Relaxed structures: Sc2GeTe

The Ge and Te atoms of Sc2GeTe were arranged in different patterns on the sites that they share. All patterns used one cell of 16 atoms with 8 of these sites, and the atoms and the lattice relaxed.

Sc2GeTe (P63/mmc), relaxed in PBEsol (VASP):
{"group": "P6_3/mmc", "cell": {"a": 3.969, "c": 13.2}, "sites": [["Ge", "2a", 0, 0, 0], ["Sc", "4f", "1/3", "2/3", 0.1089], ["Te", "2d", "1/3", "2/3", 0.75]]}

Sc2GeTe (P3m1), P3m1 order with 38% unlike pairs, relaxed in PBEsol (VASP):
{"group": "P3m1", "cell": {"a": 3.936, "c": 27.283}, "sites": [["Ge", "1a", 0, 0, 0.0025], ["Ge", "1b", "1/3", "2/3", 0.121], ["Ge", "1b", "1/3", "2/3", 0.6247], ["Ge", "1c", "2/3", "1/3", 0.3737], ["Sc", "1b", "1/3", "2/3", 0.3158], ["Sc", "1b", "1/3", "2/3", 0.4312], ["Sc", "1b", "1/3", "2/3", 0.8151], ["Sc", "1b", "1/3", "2/3", 0.9514], ["Sc", "1c", "2/3", "1/3", 0.0581], ["Sc", "1c", "2/3", "1/3", 0.18], ["Sc", "1c", "2/3", "1/3", 0.5669], ["Sc", "1c", "2/3", "1/3", 0.6822], ["Te", "1a", 0, 0, 0.2478], ["Te", "1a", 0, 0, 0.4992], ["Te", "1a", 0, 0, 0.7497], ["Te", "1c", "2/3", "1/3", 0.8806]]}

Sc2GeTe (P-3m1), relaxed in PBEsol (VASP):
{"group": "P-3m1", "cell": {"a": 3.929, "c": 27.199}, "sites": [["Ge", "1a", 0, 0, 0], ["Ge", "1b", 0, 0, 0.5], ["Ge", "2d", "1/3", "2/3", 0.1198], ["Sc", "2d", "1/3", "2/3", 0.3121], ["Sc", "2d", "1/3", "2/3", 0.4479], ["Sc", "2d", "1/3", "2/3", 0.822], ["Sc", "2d", "1/3", "2/3", 0.9435], ["Te", "2c", 0, 0, 0.2462], ["Te", "2d", "1/3", "2/3", 0.6222]]}

Sc2GeTe (P3m1), P3m1 order with 25% unlike pairs, relaxed in r2SCAN (VASP):
{"group": "P3m1", "cell": {"a": 4.014, "c": 13.657}, "sites": [["Ge", "1a", 0, 0, 0.9964], ["Ge", "1b", "1/3", "2/3", 0.7581], ["Sc", "1b", "1/3", "2/3", 0.0951], ["Sc", "1b", "1/3", "2/3", 0.373], ["Sc", "1c", "2/3", "1/3", 0.6465], ["Sc", "1c", "2/3", "1/3", 0.8838], ["Te", "1a", 0, 0, 0.5042], ["Te", "1c", "2/3", "1/3", 0.2428]]}

Sc2GeTe (P3m1), P3m1 order with 25% unlike pairs, relaxed in PBEsol (VASP):
{"group": "P3m1", "cell": {"a": 3.943, "c": 13.529}, "sites": [["Ge", "1a", 0, 0, 0.9962], ["Ge", "1b", "1/3", "2/3", 0.7588], ["Sc", "1b", "1/3", "2/3", 0.0985], ["Sc", "1b", "1/3", "2/3", 0.3732], ["Sc", "1c", "2/3", "1/3", 0.6423], ["Sc", "1c", "2/3", "1/3", 0.8842], ["Te", "1a", 0, 0, 0.5053], ["Te", "1c", "2/3", "1/3", 0.2415]]}
